Relaxed crystal structures

BaZnO2 (I-42d), relaxed in r2SCAN:
{"group": "I-42d", "cell": {"a": 5.912, "c": 7.199}, "sites": [["Zn", "4a", 0, 0, 0], ["Ba", "4b", 0, 0, 0.5], ["O", "8d", 0.1648, 0.25, 0.125]]}

SrZnO2 (P-4m2), relaxed in r2SCAN:
{"group": "P-4m2", "cell": {"a": 3.995, "c": 3.503}, "sites": [["Sr", "1a", 0, 0, 0], ["Zn", "1c", 0.5, 0.5, 0.5], ["O", "2g", 0, 0.5, 0.4162]]}

ZnMn2O3 (C2/m), relaxed in r2SCAN:
{"group": "C2/m", "cell": {"a": 5.357, "b": 9.262, "c": 5.346, "beta": 109.18}, "sites": [["Zn", "4g", 0, 0.1669, 0], ["Mn", "2b", 0, 0.5, 0], ["Mn", "2c", 0, 0, 0.5], ["Mn", "4h", 0, 0.6666, 0.5], ["O", "4i", 0.2423, 0, 0.2463], ["O", "8j", 0.2508, 0.3299, 0.2435]]}

Mg5Zn3O8 (P4/mmm), relaxed in r2SCAN:
{"group": "P4/mmm", "cell": {"a": 5.985, "c": 4.228}, "sites": [["Zn", "1a", 0, 0, 0], ["Zn", "2f", 0, 0.5, 0], ["Mg", "1c", 0.5, 0.5, 0], ["Mg", "4k", 0.2499, 0.2499, 0.5], ["O", "4j", 0.2525, 0.2525, 0], ["O", "1b", 0, 0, 0.5], ["O", "1d", 0.5, 0.5, 0.5], ["O", "2e", 0, 0.5, 0.5]]}
